Relaxed surfaces of Hf3B4 (Immm)

Miller indices refer to the conventional cell with roughly a = 3.2 Å, b = 3.5 Å, c = 14.6 Å. A slab's termination, or an adsorbate's site, needn't be the most stable one. Unless it was free, the lattice is the bulk crystal's, which may come from another functional.

A (112) slab (20 B and 15 Hf atoms), relaxed in PBEsol:
35
Lattice="4.6935 0 0 -0.2132 7.6391 0 0 0 24.9856" pbc="T T F"
B 1.339 1.478 7.653
Hf 3.677 2.117 7.729
B 0.067 6.052 7.914
Hf 2.346 6.906 8.099
B 0.238 0.146 8.299
Hf 1.29 4.027 8.32
B 3.672 4.843 8.581
B 3.84 0.711 9.724
Hf 1.498 1.486 9.995
B 2.558 5.341 9.982
Hf 0.221 6.227 10.322
Hf 3.843 3.321 10.528
B 2.556 7.088 10.544
B 1.486 4.076 10.785
B 1.498 7.632 11.968
Hf 4.049 0.759 12.208
B 0.422 4.616 12.205
Hf 2.773 5.494 12.493
Hf 1.711 2.59 12.778
B 0.431 6.372 12.78
B 4.048 3.357 13.018
B 4.061 6.912 14.2
B 2.99 3.901 14.442
Hf 1.917 0.029 14.458
Hf 0.632 4.761 14.664
Hf 4.262 1.863 14.991
B 2.988 5.648 15.003
B 1.92 2.638 15.262
B 1.875 6.146 16.405
B 0.828 3.204 16.686
Hf 4.257 6.961 16.666
Hf 3.201 4.082 16.887
B 0.786 4.937 17.071
Hf 2.082 1.232 17.257
B 4.421 1.871 17.333

A (114) slab (24 B and 18 Hf atoms), relaxed in PBEsol:
42
Lattice="4.6935 0 0 1.9202 8.6453 0 0 0 25.8194" pbc="T T F"
Hf 1.278 3.362 7.573
B 4.742 5.34 7.687
B 3.673 4.046 8.068
Hf 2.342 6.104 8.079
B 5.804 8.337 8.208
Hf 1.528 0.305 8.423
B 4.722 6.898 8.485
Hf 3.87 1.987 9.362
B 2.557 4.105 9.481
B 1.494 2.674 9.887
Hf 4.919 4.874 10.046
B 3.627 7.078 9.998
B 2.553 5.639 10.484
Hf 5.978 7.739 10.463
Hf 1.702 0.727 11.444
B 5.116 2.811 11.413
B 4.055 1.4 11.885
Hf 2.773 3.586 11.928
B 1.496 5.788 11.988
B 5.12 4.354 12.441
Hf 3.838 6.465 12.413
B 2.986 1.565 13.379
Hf 6.189 8.099 13.407
B 1.917 0.131 13.832
Hf 0.64 2.333 13.891
B 4.051 4.52 13.935
B 2.99 3.108 14.407
Hf 1.711 5.192 14.375
B 0.86 0.281 15.335
Hf 4.049 6.825 15.357
Hf 3.188 1.045 15.774
B 1.706 7.486 15.822
B 1.919 3.245 15.932
B 0.856 1.814 16.338
Hf 4.236 3.932 16.458
B 5.304 7.666 17.334
Hf 1.885 5.614 17.396
B 4.223 6.227 17.611
Hf 2.991 8.46 17.74
B 4.433 1.873 17.752
B 3.364 0.579 18.133
Hf 2.135 2.557 18.246

A (017) slab (24 B and 18 Hf atoms), relaxed in PBEsol:
42
Lattice="3.1644 0 0 1.5822 14.145 0 0 0 25.323" pbc="T T F"
B 3.164 11.502 7.712
Hf 1.582 13.268 7.777
B 1.582 7.143 8.235
Hf 3.164 9.016 8.234
B 1.582 10.955 8.286
Hf 1.582 4.707 8.657
B 3.164 6.59 8.805
B 1.582 0.145 9.383
Hf 3.164 2.068 9.447
B 1.582 9.97 9.879
Hf 3.164 11.925 10.084
B 1.582 13.837 10.138
Hf 1.582 7.573 10.533
B 3.164 9.47 10.658
B 1.582 3.131 11.036
Hf 3.164 5.053 11.184
B 1.582 12.92 11.733
Hf 1.582 0.725 11.797
B 3.164 2.674 11.844
Hf 1.582 10.518 12.305
B 3.164 12.431 12.527
B 1.582 6.127 12.796
Hf 3.164 8.04 13.018
B 3.164 1.739 13.479
Hf 1.582 3.688 13.526
B 3.164 5.638 13.59
Hf 1.582 13.505 14.139
B 1.582 1.282 14.287
B 1.582 9.089 14.665
Hf 3.164 10.985 14.79
B 3.164 4.721 15.185
Hf 1.582 6.633 15.239
B 3.164 8.588 15.444
Hf 3.164 2.346 15.876
B 1.582 4.268 15.94
B 1.582 11.968 16.518
Hf 3.164 13.851 16.666
B 3.164 7.603 17.037
Hf 1.582 9.542 17.089
B 3.164 11.416 17.088
Hf 3.164 5.29 17.546
B 1.582 7.056 17.611

A (015) slab (20 B and 15 Hf atoms), relaxed in PBEsol:
35
Lattice="3.1644 0 0 1.5822 11.3133 0 0 0 24.7402" pbc="T T F"
Hf 1.582 3.712 7.732
B 1.582 6.174 7.691
B 3.164 10.515 7.806
Hf 3.164 8.015 7.944
Hf 3.164 1.013 8.038
B 3.164 5.549 8.181
B 1.582 9.921 8.289
B 1.582 8.723 9.709
B 1.582 1.831 9.808
Hf 1.582 6.264 10.03
Hf 3.164 10.653 10.193
Hf 3.164 3.681 10.284
B 3.164 8.123 10.412
B 3.164 1.236 10.527
B 3.164 0.062 11.967
B 1.582 4.475 12.063
Hf 1.582 8.904 12.187
Hf 1.582 1.962 12.37
Hf 3.164 6.334 12.554
B 3.164 10.763 12.677
B 3.164 3.863 12.773
B 3.164 2.689 14.213
B 1.582 7.115 14.328
Hf 3.164 0.244 14.456
Hf 1.582 4.585 14.547
Hf 3.164 8.974 14.711
B 1.582 2.094 14.933
B 3.164 6.515 15.031
B 3.164 5.317 16.451
B 1.582 9.689 16.559
Hf 3.164 2.912 16.703
Hf 1.582 7.223 16.796
B 1.582 4.722 16.934
Hf 1.582 0.212 17.008
B 3.164 9.064 17.049

A (116) slab (28 B and 21 Hf atoms), relaxed in PBEsol:
49
Lattice="4.6935 0 0 -0.6397 10.102 0 0 0 27.117" pbc="T T F"
Hf 1.068 9.415 7.676
B 0.487 1.251 8.054
B 3.445 10.012 8.164
Hf 2.755 1.936 8.586
B 0.451 2.632 9.141
B 1.545 4.092 9.126
Hf 3.638 7.837 9.196
Hf 3.866 4.653 9.448
B 2.35 9.85 9.639
B 1.269 8.435 9.824
Hf 0.64 0.383 10.313
B 4.052 2.549 10.669
Hf 1.515 6.141 10.721
B 2.981 1.059 10.881
Hf 1.706 3.108 11.236
B 0.209 8.199 11.259
B 3.844 6.717 11.393
Hf 2.565 8.856 11.907
B 1.919 0.907 12.393
Hf 4.047 4.509 12.515
B 0.21 9.504 12.566
Hf 4.26 1.478 12.923
B 2.77 6.565 12.892
B 1.706 5.085 13.056
Hf 0.426 7.228 13.558
B 3.841 9.372 14.061
Hf 1.926 2.877 14.194
B 2.776 7.892 14.225
B 0.643 4.953 14.551
Hf 1.5 9.947 14.602
B 4.267 3.447 14.724
Hf 2.982 5.6 15.21
B 1.702 7.739 15.723
Hf 4.48 1.246 15.881
B 0.644 6.257 15.858
B 3.205 3.295 16.236
B 2.134 1.806 16.448
Hf 4.031 8.316 16.396
Hf 0.853 3.972 16.804
B 4.277 6.022 17.293
B 3.196 4.607 17.478
Hf 1.68 9.804 17.669
Hf 1.908 6.619 17.921
B 4.641 0.262 17.991
B 1.042 1.722 17.976
Hf 3.431 2.419 18.531
B 2.102 4.445 18.953
B 1.005 3.103 19.063
Hf -0.215 5.041 19.441

A (129) slab (40 B and 30 Hf atoms), relaxed in PBEsol:
70
Lattice="7.2159 0 0 1.6654 9.9843 0 0 0 25.3023" pbc="T T F"
Hf 8.578 9.232 7.572
B 4.789 0.347 7.729
B 6.074 1.423 7.789
Hf 3.894 2.644 7.786
Hf 8.128 6.087 7.851
B 1.78 3.856 7.951
B 3.057 4.974 8.039
Hf 5.84 8.175 8.527
B 3.305 0.47 8.666
B 3.595 9.303 8.704
Hf 1.106 1.636 8.788
B 6.099 2.831 8.82
B 7.523 4.027 8.912
Hf 5.327 5.123 8.873
Hf 3.091 7.103 9.626
B 8.057 8.21 9.689
B 2.218 9.409 9.837
Hf 5.552 0.601 9.997
B 3.332 1.798 9.987
B 4.71 3.013 10.074
Hf 2.5 4.104 10.169
Hf 7.482 6.06 10.786
B 5.271 7.177 10.794
B 6.653 8.363 10.895
Hf 4.443 9.552 11.005
B 0.55 0.758 11.081
Hf 6.938 3.085 11.15
B 1.932 1.949 11.162
Hf 4.733 5.014 11.897
B 2.508 6.126 11.908
B 3.888 7.324 12.005
Hf 1.668 8.508 12.107
B 6.662 9.686 12.204
B 6.388 0.923 12.3
Hf 4.162 2.033 12.284
Hf 1.944 3.967 13.018
B 6.933 5.076 13.002
B 1.109 6.298 13.099
Hf 6.103 7.476 13.195
B 3.882 8.66 13.297
Hf 1.372 0.986 13.405
B 5.263 9.858 13.395
B 4.173 4.05 14.14
Hf 6.383 2.914 14.153
B 5.555 5.242 14.221
Hf 3.328 6.432 14.297
B 8.334 7.621 14.407
B 2.5 8.807 14.508
Hf 7.504 9.924 14.516
Hf 3.605 1.896 15.133
B 1.395 2.986 15.228
B 2.774 4.202 15.316
Hf 7.769 5.399 15.305
B 5.553 6.575 15.465
B 6.93 7.774 15.613
Hf 4.68 8.881 15.676
Hf 0.778 0.877 16.429
B 5.798 1.973 16.39
B 7.222 3.168 16.483
Hf 4.999 4.364 16.514
B 2.8 5.53 16.636
B 4.176 6.681 16.598
Hf 1.931 7.809 16.776
B 3.048 1.025 17.264
B 4.325 2.144 17.352
Hf 2.212 3.356 17.516
B 7.247 4.576 17.513
Hf 6.858 9.897 17.451
B 1.316 5.653 17.573
Hf 6.408 6.752 17.73

A (016) slab (44 B and 33 Hf atoms), relaxed in PBEsol:
77
Lattice="3.1644 0 0 0 25.3797 0 0 0 25.9982" pbc="T T F"
B 1.582 22.396 7.75
Hf 0 24.151 7.929
B 0 18.026 7.994
Hf 1.582 19.882 8.107
Hf 0 15.567 8.235
B 0 21.812 8.29
B 1.582 17.437 8.533
B 0 11.07 8.67
Hf 1.582 12.899 8.757
B 1.582 6.719 8.899
Hf 0 8.588 9.012
Hf 1.582 4.268 9.161
B 1.582 10.518 9.197
B 0 6.137 9.43
B 1.582 25.056 9.599
Hf 0 1.586 9.783
B 0 20.722 9.815
Hf 1.582 22.653 10.145
Hf 0 18.297 10.318
B 0 24.554 10.324
B 0 13.859 10.454
B 1.582 20.173 10.561
B 1.582 9.438 10.711
Hf 1.582 15.743 10.781
Hf 0 11.407 11.039
Hf 1.582 7.003 11.22
B 1.582 13.326 11.22
B 1.582 2.542 11.437
B 0 8.895 11.459
Hf 0 4.448 11.706
B 0 23.533 11.856
Hf 1.582 0.094 12.043
B 0 2.033 12.213
Hf 0 21.101 12.273
B 0 16.683 12.491
B 1.582 22.994 12.616
B 1.582 12.275 12.75
Hf 1.582 18.576 12.834
Hf 0 14.203 12.999
Hf 1.582 9.829 13.164
B 1.582 16.131 13.248
B 1.582 5.411 13.382
B 0 11.722 13.507
Hf 0 7.304 13.725
B 0 0.992 13.785
Hf 1.582 2.931 13.955
B 0 4.872 14.143
Hf 0 23.957 14.293
B 0 19.51 14.539
B 1.582 0.484 14.561
B 1.582 15.079 14.778
Hf 1.582 21.402 14.778
Hf 0 16.999 14.959
Hf 1.582 12.662 15.217
B 1.582 18.968 15.288
B 1.582 8.232 15.438
B 0 14.546 15.544
B 0 3.851 15.675
Hf 0 10.108 15.68
Hf 1.582 5.752 15.853
Hf 0 1.44 16.215
B 0 7.683 16.184
B 1.582 3.35 16.399
B 0 22.268 16.568
B 1.582 17.887 16.801
Hf 1.582 24.137 16.837
Hf 0 19.818 16.986
B 1.582 21.686 17.099
Hf 1.582 15.507 17.241
B 0 17.335 17.328
B 1.582 10.968 17.466
B 0 6.594 17.708
Hf 0 12.839 17.763
Hf 1.582 8.523 17.891
B 0 10.379 18.004
Hf 0 4.254 18.069
B 1.582 6.01 18.248

A (127) slab (36 B and 27 Hf atoms), relaxed in PBEsol:
63
Lattice="7.2159 0 0 -1.11 9.0111 0 0 0 25.3442" pbc="T T F"
Hf 1.514 2.464 7.577
B 3.609 1.398 7.838
B 2.331 0.275 7.89
Hf 3.338 8.077 7.884
Hf 6.321 4.664 8.026
B 5.515 6.878 8.035
B 4.228 5.79 8.106
Hf 5.882 1.69 8.655
B 0.854 0.577 8.808
B 5.539 8.396 8.883
B 2.753 6.022 9.015
Hf 0.558 7.19 8.991
B 1.368 4.844 9.115
Hf 3.638 3.725 9.195
Hf 3.058 0.812 10.074
B 4.159 8.725 10.106
B 2.774 7.501 10.167
B 5.827 3.926 10.31
B -0.003 5.118 10.283
Hf 4.997 6.324 10.324
Hf 0.839 2.832 10.445
Hf -0.83 8.927 11.163
B 1.376 7.796 11.309
Hf 2.219 5.412 11.44
B -0.001 6.603 11.365
B 4.439 4.229 11.508
B 3.063 3.032 11.562
Hf 5.288 1.925 11.69
Hf 3.609 8.025 12.424
B 4.441 5.705 12.623
B 5.833 6.926 12.566
B 1.664 3.342 12.722
Hf -0.555 4.524 12.672
B 0.272 2.122 12.778
Hf 2.497 1.022 12.921
Hf 0.818 7.122 13.655
B 1.667 4.819 13.836
B 3.043 6.016 13.782
Hf 3.886 3.636 13.905
B 4.73 1.252 14.035
B 6.107 2.444 13.979
Hf 6.936 0.12 14.181
Hf 5.267 6.215 14.9
Hf 1.109 2.724 15.02
B 0.279 5.121 15.034
B 6.108 3.929 15.061
B 1.947 0.323 15.239
B 3.332 1.547 15.177
Hf 3.048 8.235 15.271
Hf 2.468 5.323 16.15
B 4.737 4.204 16.23
B 3.352 3.025 16.329
Hf 5.548 1.858 16.353
B 0.567 0.652 16.461
B 5.251 8.47 16.536
Hf 0.223 7.358 16.689
B 1.877 3.258 17.238
B 0.591 2.17 17.309
Hf -0.215 4.383 17.318
Hf 2.768 0.97 17.46
B 2.497 7.649 17.506
B 3.775 8.773 17.455
Hf 4.592 6.584 17.767

A (1 2 11) slab (44 B and 33 Hf atoms), relaxed in PBEsol:
77
Lattice="7.2159 0 0 -2.7751 11.0812 0 0 0 26.0106" pbc="T T F"
Hf 1.361 8.389 7.663
B -0.751 9.444 7.846
B 0.536 10.525 8.021
Hf 1.122 0.67 8.134
B 6.223 1.843 8.397
Hf 5.363 4.05 8.481
Hf -1.395 7.263 8.522
B 0.285 2.954 8.586
B 3.582 8.37 8.702
B -2.239 9.499 8.807
Hf 2.771 10.662 9.04
B 3.321 0.76 9.167
B 4.744 1.938 9.366
Hf 2.546 3.048 9.446
Hf 3.092 6.124 9.453
B 0.832 7.26 9.684
B 2.213 8.39 9.892
Hf -0.001 9.527 10.152
B -2.222 10.705 10.245
B 1.934 0.832 10.444
Hf 0.301 4.941 10.39
Hf -0.276 1.909 10.632
B 5.288 6.063 10.604
B -0.558 7.232 10.84
Hf 4.437 8.393 11.049
B 2.222 9.583 11.249
Hf 4.709 3.8 11.423
B 3.597 10.754 11.435
Hf 4.161 0.801 11.519
B 2.495 4.907 11.56
B 3.887 6.076 11.804
Hf 1.672 7.251 12.035
B -0.557 8.418 12.261
Hf 1.955 2.643 12.439
B -0.269 3.751 12.55
B 0.837 9.621 12.478
Hf -1.391 10.724 12.555
B 1.108 4.936 12.772
Hf -1.11 6.106 13.005
B 3.887 7.276 13.239
Hf 6.387 1.489 13.455
B 4.158 2.591 13.533
B -1.952 8.461 13.461
Hf 3.041 9.569 13.572
B 5.552 3.794 13.749
Hf 3.323 4.962 13.976
B 1.109 6.137 14.207
Hf 3.609 0.33 14.492
B 2.5 7.305 14.45
B 1.399 1.458 14.576
Hf 0.286 8.412 14.588
B 2.773 2.63 14.761
Hf 0.558 3.82 14.962
B 5.553 4.98 15.171
B -0.293 6.149 15.407
Hf -1.944 10.304 15.379
B 5.836 0.299 15.566
Hf 4.695 7.271 15.62
B 0.001 1.507 15.766
Hf 4.997 2.686 15.859
B 2.783 3.823 16.119
B 4.163 4.953 16.327
Hf 1.904 6.088 16.557
Hf 2.45 9.164 16.565
B 0.251 10.274 16.645
B 4.45 0.371 16.843
Hf 2.225 1.55 16.97
B 0.018 2.713 17.204
B 1.414 3.843 17.309
B 4.71 9.258 17.425
Hf -0.825 4.95 17.488
Hf -0.368 8.163 17.53
B -1.228 10.369 17.613
Hf 6.648 0.461 17.877
B 4.459 1.687 17.989
B 5.747 2.768 18.164
Hf 3.635 3.824 18.348

A (110) slab (40 B and 30 Hf atoms), relaxed in PBEsol:
70
Lattice="4.6935 0 0 0 14.5458 0 0 0 26.6852" pbc="T T F"
Hf 2.383 7.273 7.624
B 0.088 6.418 7.685
B 0.088 8.128 7.685
Hf 3.648 2.616 8.646
Hf 3.648 11.93 8.646
Hf 1.287 4.599 8.679
B 3.664 5.452 8.678
B 3.664 9.093 8.678
Hf 1.287 9.947 8.679
B 1.301 1.984 8.78
B 1.301 12.562 8.78
Hf 2.538 0 9.824
B 0.216 0.931 9.782
B 0.216 13.615 9.782
B 2.565 6.356 9.865
Hf 0.221 7.273 9.941
B 2.565 8.189 9.865
B 3.843 1.866 10.98
Hf 1.505 2.692 11.02
Hf 3.835 4.596 10.989
B 1.482 5.391 11.007
B 1.482 9.155 11.007
Hf 3.835 9.95 10.989
Hf 1.505 11.854 11.02
B 3.843 12.68 10.98
Hf 0.427 0 12.148
B 2.771 0.912 12.144
B 2.771 13.634 12.144
B 0.427 6.351 12.202
Hf 2.765 7.273 12.214
B 0.427 8.195 12.202
B 1.709 1.86 13.333
Hf 4.052 2.67 13.332
Hf 4.052 11.876 13.332
B 1.709 12.685 13.333
Hf 1.707 4.603 13.353
B 4.051 5.412 13.352
B 4.051 9.133 13.352
Hf 1.707 9.943 13.353
Hf 2.995 0 14.471
B 0.639 0.922 14.483
B 2.988 6.361 14.541
Hf 0.639 7.273 14.537
B 2.988 8.185 14.541
B 0.639 13.624 14.483
B 4.277 1.882 15.678
Hf 1.925 2.677 15.697
Hf 4.254 4.581 15.665
B 1.917 5.407 15.705
B 1.917 9.139 15.705
Hf 4.254 9.965 15.665
Hf 1.925 11.869 15.697
B 4.277 12.664 15.678
Hf 0.846 0 16.744
B 3.194 0.917 16.821
B 3.194 13.629 16.821
B 0.85 6.342 16.903
Hf 3.221 7.273 16.861
B 0.85 8.204 16.903
B 4.459 5.289 17.905
B 4.459 9.257 17.905
B 2.096 1.821 18.008
Hf 4.472 2.674 18.007
Hf 2.111 4.657 18.039
Hf 2.111 9.889 18.039
Hf 4.472 11.872 18.007
B 2.096 12.725 18.008
B 0.979 0.855 19
B 0.979 13.691 19
Hf 3.376 0 19.062

A (101) slab (16 B and 12 Hf atoms), relaxed in PBEsol with the first 10 atoms held:
28
Lattice="3.4663 0 0 -1.7332 7.443 0 0 0 26.7854" pbc="T T F"
B 0 7.328 11.354
Hf 0 1.599 11.727
B 0 4.278 12.31
Hf 1.733 6.098 12.705
B 1.733 0.474 13.101
Hf 1.733 3.154 13.684
B 0 4.867 14.057
B 0 6.655 14.446
Hf 0 0.926 14.819
B 0 3.606 15.402
Hf 1.733 4.767 7.451
B 0 6.258 8.021
B 1.733 0.508 8.387
Hf 0 2.221 8.483
B 0 4.961 9.241
Hf 1.733 6.787 9.643
B 1.733 1.188 10.026
Hf 1.733 3.805 10.516
B 0 5.521 10.977
Hf 1.733 5.44 15.791
B 0 7.253 16.248
Hf 1.733 2.454 16.788
B 0 4.189 17.097
B 0 5.95 17.484
Hf 0 0.231 18.14
B 0 2.964 18.336
Hf 1.733 4.664 18.916
B 0 6.345 19.144

A (011) slab (32 B and 24 Hf atoms), relaxed in PBEsol:
56
Lattice="3.1644 0 0 0 14.9531 0 0 0 28.4875" pbc="T T F"
Hf 0 14.95 7.653
Hf 1.582 12.411 8.125
Hf 0 4.914 8.23
B 0 2.139 8.833
B 1.582 1.322 8.957
B 1.582 9.58 8.954
B 0 8.733 9.07
B 0 6.988 9.435
B 1.582 14.469 9.414
B 1.582 6.08 9.607
B 0 13.542 9.617
Hf 1.582 3.411 10.205
Hf 0 10.866 10.171
Hf 0 0.794 10.902
Hf 1.582 8.257 10.922
Hf 0 5.675 11.491
Hf 1.582 13.149 11.496
B 0 3.013 12.123
B 1.582 10.496 12.121
B 1.582 2.097 12.342
B 0 9.58 12.337
B 1.582 0.307 12.786
B 0 7.794 12.792
B 1.582 6.871 12.998
B 0 14.341 12.991
Hf 1.582 4.206 13.614
Hf 0 11.682 13.61
Hf 0 1.602 14.237
Hf 1.582 9.088 14.251
Hf 0 6.484 14.874
Hf 1.582 13.962 14.878
B 0 3.82 15.49
B 1.582 11.303 15.497
B 1.582 2.896 15.695
B 0 10.384 15.701
B 0 8.593 16.145
B 1.582 1.11 16.15
B 0 0.195 16.367
B 1.582 7.678 16.365
Hf 1.582 5.016 16.997
Hf 0 12.495 16.991
Hf 0 2.434 17.565
Hf 1.582 9.896 17.585
Hf 0 7.28 18.283
Hf 1.582 14.778 18.316
B 0 4.61 18.88
B 1.582 12.101 18.87
B 1.582 3.703 19.053
B 0 11.174 19.074
B 1.582 1.958 19.418
B 0 1.111 19.534
B 0 9.369 19.531
B 1.582 8.552 19.655
Hf 1.582 5.777 20.258
Hf 0 13.233 20.363
Hf 1.582 10.694 20.835

A (013) slab (32 B and 24 Hf atoms), relaxed in PBEsol:
56
Lattice="3.1644 0 0 0 17.8806 0 0 0 26.2793" pbc="T T F"
Hf 0 0.072 7.664
B 0 2.452 8.035
B 1.582 11.343 8.146
B 1.582 1.778 8.409
B 0 10.662 8.531
Hf 1.582 4.161 8.707
Hf 0 13.009 8.706
Hf 0 6.846 9
Hf 1.582 15.724 9.014
B 1.582 0.271 9.476
B 0 9.191 9.511
B 1.582 8.405 10.039
B 0 17.366 9.999
Hf 0 2.015 10.392
Hf 1.582 10.934 10.445
B 0 4.525 10.617
B 1.582 13.438 10.647
B 1.582 3.775 11.175
B 0 12.697 11.201
Hf 1.582 6.205 11.509
Hf 0 15.133 11.534
Hf 0 8.771 11.883
Hf 1.582 17.715 11.899
B 1.582 2.286 12.298
B 0 11.213 12.324
B 0 1.512 12.837
B 1.582 10.443 12.872
Hf 0 4.035 13.123
Hf 1.582 12.969 13.157
B 0 6.561 13.408
B 1.582 15.492 13.442
B 1.582 5.791 13.955
B 0 14.718 13.981
Hf 1.582 8.233 14.396
Hf 0 17.169 14.38
Hf 1.582 1.871 14.745
Hf 0 10.799 14.771
B 1.582 4.307 15.079
B 0 13.229 15.104
B 0 3.566 15.632
B 1.582 12.479 15.662
Hf 0 6.07 15.834
Hf 1.582 14.989 15.887
B 0 8.599 16.24
B 1.582 17.519 16.28
B 1.582 7.813 16.768
B 0 16.733 16.803
Hf 0 1.28 17.265
Hf 1.582 10.158 17.279
Hf 1.582 3.995 17.573
Hf 0 12.843 17.572
B 1.582 6.342 17.749
B 0 15.226 17.871
B 0 5.661 18.134
B 1.582 14.552 18.244
Hf 1.582 16.932 18.616

A (100) slab (28 B and 21 Hf atoms), relaxed in PBEsol:
49
Lattice="3.4663 0 0 0 14.5458 0 0 0 24.4932" pbc="T T F"
Hf 1.733 4.702 7.404
Hf 1.733 9.844 7.404
Hf 0 0 7.465
B 1.733 1.808 7.614
B 0 6.381 7.605
B 0 8.165 7.605
B 1.733 12.738 7.614
Hf 0 2.7 9.018
Hf 0 11.846 9.018
B 1.733 0.902 9.106
B 0 5.387 9.084
Hf 1.733 7.273 9.073
B 0 9.159 9.084
B 1.733 13.644 9.106
Hf 0 0 10.676
B 1.733 1.868 10.659
Hf 1.733 4.599 10.651
B 0 6.347 10.674
B 0 8.198 10.674
Hf 1.733 9.947 10.651
B 1.733 12.678 10.659
B 1.733 0.926 12.247
Hf 0 2.673 12.247
B 0 5.413 12.247
Hf 1.733 7.273 12.247
B 0 9.133 12.247
Hf 0 11.872 12.247
B 1.733 13.62 12.247
Hf 0 0 13.817
B 1.733 1.868 13.834
Hf 1.733 4.599 13.842
B 0 6.347 13.819
B 0 8.198 13.819
Hf 1.733 9.947 13.842
B 1.733 12.678 13.834
B 1.733 0.902 15.388
B 0 5.387 15.409
Hf 1.733 7.273 15.42
B 0 9.159 15.409
B 1.733 13.644 15.388
Hf 0 2.7 15.475
Hf 0 11.846 15.475
B 1.733 1.808 16.879
B 0 6.381 16.888
B 0 8.165 16.888
B 1.733 12.738 16.879
Hf 0 0 17.028
Hf 1.733 4.702 17.09
Hf 1.733 9.844 17.09
